Relaxed point defects in ScOF (P21/c)

Each is one defect in a periodic cell, named by the atoms that it adds and removes. Nearby atoms may have rearranged, and its site needn't be the most stable one. Unless it was free, the lattice is the bulk crystal's, which may come from another functional.

One O vacancy (F24O23Sc24), loosely relaxed in r2SCAN:
71
Lattice="6.0548 -5.1462 -5.1638 6.0548 5.1462 -5.1638 3.3925 0 10.3182" pbc="T T T"
O 9.311 1.268 -7.679
Sc 7.899 2.428 -6.651
Sc 7.896 -2.718 -6.635
Sc 9.815 -0.143 -6.248
F 11.655 0.88 -5.992
O 8.401 -1.318 -5.175
O 8.853 1.302 -5.099
F 10.792 -0.899 -4.354
F 5.606 -0.884 -4.334
F 5.612 4.262 -4.339
Sc 7.45 0.138 -4.052
Sc 12.624 0.145 -4.075
Sc 9.39 -2.415 -3.671
Sc 9.377 2.711 -3.685
F 6.047 -3.459 -3.412
F 6.05 1.699 -3.407
F 11.215 1.674 -3.408
O 7.985 3.878 -2.647
O 8.402 -3.845 -2.52
O 8.394 1.218 -2.53
O 3.247 1.272 -2.519
F 5.174 -1.664 -1.776
F 10.32 -1.685 -1.778
F 5.168 3.464 -1.759
Sc 7.003 -2.706 -1.497
Sc 7.01 2.429 -1.485
Sc 3.762 -0.14 -1.095
Sc 8.968 -0.139 -1.104
Sc 14.1 -0.143 -1.099
F 5.605 0.904 -0.816
F 10.808 0.891 -0.836
O 2.36 -1.31 -0.063
O 7.546 -1.288 -0.132
O 12.689 -1.304 -0.061
O 7.531 3.847 -0.071
O 7.964 -3.833 0.055
O 2.809 1.302 0.062
O 7.981 1.32 0.057
O 13.15 1.31 0.056
F 4.736 -0.906 0.805
F 9.897 -0.889 0.83
Sc 1.404 0.151 1.094
Sc 6.575 0.153 1.076
Sc 11.741 0.15 1.096
Sc 8.496 -2.433 1.466
Sc 8.492 2.722 1.48
F 10.342 1.694 1.742
F 10.333 -3.461 1.754
F 5.175 1.658 1.78
O 7.094 -1.268 2.483
O 12.243 -1.261 2.534
O 7.079 3.882 2.515
O 7.537 -3.879 2.637
O 7.539 1.267 2.637
F 4.283 -1.685 3.396
F 9.44 -1.696 3.408
F 9.448 3.464 3.397
Sc 6.132 -2.714 3.665
Sc 6.13 2.426 3.672
Sc 2.877 -0.13 4.06
Sc 8.052 -0.14 4.051
F 9.89 -4.259 4.335
F 4.716 0.902 4.346
F 9.898 0.873 4.306
O 6.641 -1.301 5.08
O 7.091 1.309 5.219
F 3.837 -0.882 5.978
Sc 5.683 0.147 6.251
Sc 7.602 -2.426 6.637
Sc 7.599 2.72 6.648
O 6.194 -1.265 7.671

One O vacancy (F24O23Sc24, charge -2), loosely relaxed in r2SCAN:
71
Lattice="6.0548 -5.1462 -5.1638 6.0548 5.1462 -5.1638 3.3925 0 10.3182" pbc="T T T"
O 9.325 1.264 -7.684
Sc 7.908 -2.74 -6.627
Sc 7.905 2.406 -6.64
Sc 9.809 -0.152 -6.238
F 11.658 0.878 -5.983
O 8.365 -1.315 -5.217
O 8.877 1.306 -5.098
F 10.84 -0.939 -4.401
F 5.62 4.247 -4.36
F 5.606 -0.903 -4.343
Sc 12.635 0.147 -4.086
Sc 7.483 0.109 -4.012
Sc 9.357 2.737 -3.668
Sc 9.353 -2.35 -3.639
F 6.027 -3.481 -3.39
F 6.063 1.686 -3.394
F 11.214 1.665 -3.389
O 7.932 3.903 -2.633
O 8.45 -3.849 -2.517
O 3.299 1.264 -2.53
O 8.439 1.268 -2.532
F 5.155 -1.669 -1.774
F 10.327 -1.698 -1.767
F 5.165 3.47 -1.788
Sc 7.003 -2.706 -1.497
Sc 7.016 2.404 -1.49
Sc 3.748 -0.139 -1.082
Sc 8.961 -0.144 -1.142
Sc 14.094 -0.147 -1.105
F 5.579 0.917 -0.785
F 10.795 0.905 -0.816
O 2.334 -1.309 -0.066
O 7.532 -1.288 -0.137
O 12.684 -1.308 -0.071
O 7.531 3.851 -0.073
O 7.996 -3.834 0.06
O 2.822 1.3 0.078
O 7.99 1.32 0.068
O 13.159 1.304 0.059
F 4.749 -0.923 0.791
F 9.92 -0.915 0.808
Sc 11.745 0.143 1.097
Sc 1.411 0.166 1.105
Sc 6.582 0.16 1.073
Sc 8.488 -2.412 1.465
Sc 8.488 2.738 1.471
F 10.346 1.686 1.749
F 10.339 -3.481 1.775
F 5.18 1.645 1.805
O 7.052 -1.265 2.494
O 12.217 -1.266 2.524
O 7.052 3.878 2.522
O 7.57 -3.877 2.626
O 7.575 1.26 2.633
F 4.275 -1.675 3.386
F 9.433 -1.684 3.384
F 9.446 3.468 3.388
Sc 6.136 -2.732 3.656
Sc 6.139 2.405 3.663
Sc 2.874 -0.125 4.054
Sc 8.055 -0.146 4.053
F 9.89 0.889 4.309
F 9.862 -4.235 4.358
F 4.719 0.91 4.372
O 6.626 -1.306 5.079
O 7.111 1.305 5.221
F 3.86 -0.903 5.97
Sc 5.694 0.149 6.257
Sc 7.593 -2.417 6.639
Sc 7.603 2.731 6.655
O 6.167 -1.267 7.681

One O vacancy (F24O23Sc24, charge -1, atomic moments summing to 0.7 μB), loosely relaxed in r2SCAN:
71
Lattice="6.0548 -5.1462 -5.1638 6.0548 5.1462 -5.1638 3.3925 0 10.3182" pbc="T T T"
O 9.306 1.267 -7.687
Sc 7.904 -2.721 -6.63
Sc 7.902 2.42 -6.641
Sc 9.813 -0.146 -6.243
F 11.663 0.877 -5.997
O 8.382 -1.313 -5.229
O 8.875 1.311 -5.105
F 10.843 -0.924 -4.403
F 5.617 4.258 -4.359
F 5.6 -0.896 -4.346
Sc 12.632 0.148 -4.09
Sc 7.49 0.097 -4.002
Sc 9.368 2.723 -3.685
Sc 9.36 -2.339 -3.64
F 6.022 -3.48 -3.403
F 6.055 1.694 -3.402
F 11.22 1.679 -3.41
O 7.975 3.905 -2.65
O 8.412 -3.844 -2.512
O 3.266 1.269 -2.53
O 8.414 1.301 -2.521
F 5.151 -1.67 -1.771
F 10.335 -1.708 -1.754
F 5.171 3.477 -1.788
Sc 7 -2.687 -1.504
Sc 7.009 2.421 -1.491
Sc 8.957 -0.151 -1.163
Sc 3.753 -0.133 -1.088
Sc 14.101 -0.142 -1.107
F 5.585 0.915 -0.799
F 10.808 0.894 -0.846
O 2.345 -1.304 -0.068
O 7.539 -1.288 -0.12
O 12.696 -1.304 -0.074
O 7.545 3.858 -0.076
O 7.981 -3.831 0.06
O 2.808 1.304 0.064
O 7.978 1.322 0.058
O 13.151 1.311 0.052
F 4.737 -0.902 0.803
F 9.906 -0.899 0.811
Sc 11.739 0.146 1.087
Sc 1.409 0.173 1.099
Sc 6.579 0.162 1.069
Sc 8.496 -2.421 1.457
Sc 8.493 2.723 1.463
F 10.342 1.691 1.735
F 10.333 -3.471 1.758
F 5.176 1.656 1.792
O 7.089 -1.265 2.486
O 12.246 -1.261 2.51
O 7.082 3.882 2.509
O 7.541 -3.872 2.634
O 7.554 1.265 2.636
F 4.293 -1.668 3.388
F 9.441 -1.688 3.387
F 9.452 3.47 3.387
Sc 6.132 -2.715 3.658
Sc 6.136 2.419 3.661
Sc 2.879 -0.119 4.047
Sc 8.065 -0.141 4.053
F 9.876 -4.246 4.338
F 9.901 0.884 4.297
F 4.726 0.903 4.357
O 6.639 -1.302 5.076
O 7.101 1.309 5.213
F 3.851 -0.891 5.973
Sc 5.69 0.15 6.25
Sc 7.597 -2.422 6.638
Sc 7.609 2.721 6.646
O 6.184 -1.265 7.667

One O vacancy (F48O47Sc48, charge +2), loosely relaxed in r2SCAN:
143
Lattice="-4.2799 10.2923 -5.1575 -4.2799 -10.2923 -5.1575 -6.9422 0 10.3245" pbc="T T T"
O -6.637 -1.173 -7.787
F -9.462 -1.677 -6.915
Sc -7.62 -2.7 -6.636
Sc -7.755 2.288 -6.532
Sc -5.73 -5.295 -6.26
Sc -10.91 -0.173 -6.24
Sc -5.697 -0.122 -6.24
Sc -5.578 5.107 -6.109
F -9.077 0.852 -5.934
O -7.043 3.849 -5.448
O -7.103 -6.465 -5.213
O -7.097 -1.298 -5.221
O -6.668 -3.841 -5.098
O -6.718 1.286 -5.081
O -6.631 6.472 -5.092
F -4.742 -0.869 -4.358
F -4.731 -6.022 -4.309
F -9.92 -0.918 -4.323
F -4.717 4.263 -4.309
F -4.733 9.409 -4.333
Sc -8.068 -5.012 -4.053
Sc -8.064 5.284 -4.092
Sc -8.09 0.095 -4.012
Sc -6.168 -7.591 -3.669
Sc -6.156 -2.433 -3.678
Sc -6.111 2.679 -3.682
Sc -6.134 7.88 -3.649
F -4.326 -8.616 -3.364
F -9.458 -3.479 -3.395
F -4.295 -3.405 -3.439
F -9.469 1.66 -3.393
F -4.288 1.668 -3.414
F -4.284 6.843 -3.406
O -2.351 -1.373 -2.657
O -7.517 3.852 -2.74
O -7.553 -6.424 -2.617
O -12.698 -1.28 -2.636
O -7.545 -1.286 -2.629
O -2.365 3.872 -2.637
O -7.091 -3.893 -2.51
O -12.292 1.263 -2.495
O -7.077 1.25 -2.521
O -7.105 6.393 -2.541
F -5.143 -6.801 -1.79
F -5.165 -1.695 -1.764
F -5.177 3.437 -1.768
F -10.333 3.473 -1.785
F -10.34 -1.704 -1.748
Sc -8.515 -7.872 -1.463
Sc -8.504 -2.744 -1.471
Sc -3.359 -2.743 -1.484
Sc -8.485 2.417 -1.503
Sc -3.334 2.408 -1.477
Sc -8.508 7.555 -1.487
Sc -6.598 -5.304 -1.084
Sc -11.723 -0.173 -1.115
Sc -6.564 -0.159 -1.09
Sc -1.418 -0.176 -1.089
Sc -6.56 4.996 -1.124
F -9.9 -4.284 -0.81
F -4.739 -4.259 -0.822
F -9.901 0.902 -0.823
F -4.73 0.877 -0.822
F -9.92 6.04 -0.814
F -4.733 6.036 -0.837
O -13.156 -1.294 -0.052
O -7.967 -1.328 -0.064
O -2.83 -1.327 -0.073
O -7.964 3.831 -0.107
O -8.015 8.963 -0.057
O -7.998 -6.47 -0.012
O -7.53 6.434 0.045
O -7.552 -9.001 0.085
O -7.547 -3.865 0.073
O -12.671 1.281 0.059
O -7.529 1.295 0.056
O -2.37 1.287 0.064
F -10.738 4.191 0.741
F -5.589 -6.091 0.781
F -10.777 -0.878 0.817
F -5.611 -0.91 0.819
F -5.619 4.248 0.814
F -10.804 -6.048 0.851
Sc -8.96 -5.014 1.116
Sc -8.908 0.119 1.078
Sc -3.786 0.136 1.097
Sc -14.128 0.158 1.089
Sc -8.923 5.274 1.077
Sc -12.038 2.609 1.388
Sc -7.038 -7.597 1.51
Sc -12.18 -2.402 1.486
Sc -7.004 -2.449 1.475
Sc -7.015 2.707 1.475
Sc -7.021 7.837 1.476
F -5.179 -3.506 1.747
F -10.337 -3.434 1.754
F -10.299 1.642 1.769
F -5.185 1.668 1.767
F -10.379 6.763 1.777
O -8.402 -1.269 2.51
O -3.274 -1.281 2.515
O -8.443 3.864 2.501
O -8.458 -6.415 2.614
O -7.971 -3.893 2.646
O -13.204 1.481 2.65
O -7.985 6.398 2.635
O -13.149 -3.845 2.656
O -7.972 1.265 2.65
O -2.83 1.256 2.655
F -11.408 3.535 3.263
F -6.062 -1.701 3.401
F -11.222 -1.636 3.396
F -6.076 3.452 3.407
F -11.244 8.545 3.417
F -11.236 -6.833 3.454
Sc -9.378 -2.676 3.624
Sc -9.413 -7.878 3.7
Sc -9.373 2.426 3.679
Sc -9.358 7.579 3.682
Sc -7.453 -5.283 4.069
Sc -7.452 -0.141 4.061
Sc -7.464 4.996 4.061
F -10.822 -4.22 4.295
F -10.831 0.951 4.338
F -10.79 -9.415 4.363
F -5.634 0.882 4.366
F -10.728 6.062 4.388
O -8.857 -1.314 5.095
O -8.89 3.84 5.093
O -8.453 -3.827 5.188
O -8.442 1.299 5.224
O -8.385 6.463 5.235
O -8.929 -6.473 5.325
F -6.516 -0.924 6.006
Sc -9.927 -4.87 6.086
Sc -9.824 0.113 6.257
Sc -4.677 0.13 6.267
Sc -9.786 5.31 6.286
Sc -7.888 -2.453 6.625
Sc -7.92 2.698 6.649
F -6.086 1.674 6.955
O -8.958 -4.179 7.764
O -8.882 1.217 7.805

One O vacancy (F48O47Sc48, charge +1, atomic moments summing to 0.5 μB), loosely relaxed in r2SCAN:
143
Lattice="-4.2799 10.2923 -5.1575 -4.2799 -10.2923 -5.1575 -6.9422 0 10.3245" pbc="T T T"
O -6.639 -1.223 -7.796
F -9.453 -1.682 -6.916
Sc -7.609 -2.71 -6.639
Sc -7.673 2.359 -6.592
Sc -5.703 -5.292 -6.256
Sc -5.69 -0.129 -6.251
Sc -10.879 -0.158 -6.248
Sc -5.621 5.052 -6.185
F -9.037 0.872 -5.968
O -7.058 3.849 -5.345
O -7.094 -6.459 -5.217
O -7.09 -1.304 -5.224
O -6.654 -3.84 -5.094
O -6.683 1.296 -5.09
O -6.626 6.46 -5.094
F -4.726 -6.034 -4.323
F -9.905 -0.903 -4.331
F -4.732 -0.88 -4.345
F -4.72 4.261 -4.321
F -4.727 9.409 -4.333
Sc -8.06 -5.009 -4.057
Sc -8.055 5.29 -4.084
Sc -8.066 0.117 -4.04
Sc -6.145 -7.584 -3.672
Sc -6.139 -2.43 -3.674
Sc -6.118 2.695 -3.685
Sc -6.132 7.87 -3.662
F -4.3 -8.608 -3.387
F -9.454 -3.469 -3.4
F -4.288 -3.436 -3.418
F -9.46 1.672 -3.4
F -4.285 1.676 -3.41
F -4.281 6.839 -3.406
O -7.521 3.866 -2.7
O -7.539 -6.419 -2.63
O -12.698 -1.272 -2.637
O -7.538 -1.276 -2.635
O -2.357 -1.324 -2.647
O -2.362 3.873 -2.64
O -7.087 -3.886 -2.515
O -12.272 1.264 -2.503
O -7.081 1.259 -2.521
O -7.093 6.4 -2.53
F -5.15 -6.809 -1.776
F -10.338 -1.693 -1.75
F -5.164 -1.689 -1.759
F -10.335 3.464 -1.765
F -5.173 3.45 -1.765
Sc -8.505 -7.867 -1.473
Sc -8.497 -2.731 -1.477
Sc -3.339 -2.733 -1.479
Sc -8.485 2.424 -1.494
Sc -3.33 2.419 -1.479
Sc -8.5 7.564 -1.488
Sc -6.584 -5.294 -1.088
Sc -11.733 -0.156 -1.1
Sc -1.41 -0.157 -1.095
Sc -6.569 -0.149 -1.093
Sc -6.568 4.997 -1.109
F -9.898 -4.269 -0.815
F -4.732 -4.255 -0.82
F -9.897 0.893 -0.824
F -4.729 0.882 -0.823
F -9.909 6.037 -0.817
F -4.729 6.034 -0.831
O -13.151 -1.301 -0.052
O -7.973 -1.317 -0.062
O -2.815 -1.316 -0.069
O -7.971 3.833 -0.085
O -7.993 8.974 -0.059
O -7.984 -6.462 -0.039
O -7.541 -8.994 0.074
O -7.538 -3.849 0.071
O -12.684 1.296 0.066
O -7.532 1.301 0.061
O -2.365 1.296 0.063
O -7.529 6.445 0.054
F -5.597 -6.065 0.802
F -10.79 -6.04 0.839
F -10.778 -0.884 0.824
F -5.613 -0.9 0.822
F -10.763 4.23 0.793
F -5.615 4.251 0.817
Sc -8.944 -5.009 1.105
Sc -8.925 0.133 1.092
Sc -3.779 0.139 1.095
Sc -14.11 0.155 1.096
Sc -8.929 5.282 1.084
Sc -12.124 2.677 1.447
Sc -7.029 -7.585 1.498
Sc -12.18 -2.418 1.486
Sc -7.012 -2.44 1.485
Sc -7.016 2.711 1.483
Sc -7.019 7.849 1.483
F -10.338 -3.451 1.761
F -5.175 -3.484 1.752
F -10.326 1.666 1.766
F -5.178 1.676 1.761
F -10.355 6.799 1.77
O -8.416 -1.268 2.518
O -3.261 -1.273 2.516
O -8.434 3.874 2.511
O -8.439 -6.412 2.565
O -7.977 -3.888 2.65
O -7.978 1.266 2.65
O -2.818 1.261 2.648
O -7.98 6.404 2.641
O -13.142 -3.863 2.653
O -13.169 1.366 2.657
F -11.31 3.483 3.349
F -11.23 -6.835 3.428
F -11.224 -1.664 3.405
F -6.06 -1.693 3.404
F -6.066 3.456 3.405
F -11.236 8.571 3.418
Sc -9.394 -7.87 3.691
Sc -9.38 -2.698 3.658
Sc -9.384 2.431 3.678
Sc -9.366 7.581 3.68
Sc -7.457 -5.288 4.071
Sc -7.458 -0.143 4.067
Sc -7.458 4.997 4.064
F -10.785 -9.412 4.349
F -10.796 -4.25 4.327
F -10.805 0.914 4.344
F -5.626 0.884 4.35
F -10.75 6.045 4.363
O -8.861 -1.315 5.103
O -8.878 3.841 5.097
O -8.893 -6.462 5.2
O -8.44 -3.839 5.213
O -8.433 1.303 5.224
O -8.403 6.455 5.23
F -6.509 -0.907 5.998
Sc -9.868 -4.95 6.189
Sc -9.821 0.126 6.26
Sc -4.667 0.137 6.261
Sc -9.804 5.298 6.276
Sc -7.896 -2.451 6.64
Sc -7.908 2.705 6.645
F -6.071 1.679 6.935
O -8.904 -4.027 7.784
O -8.873 1.243 7.805
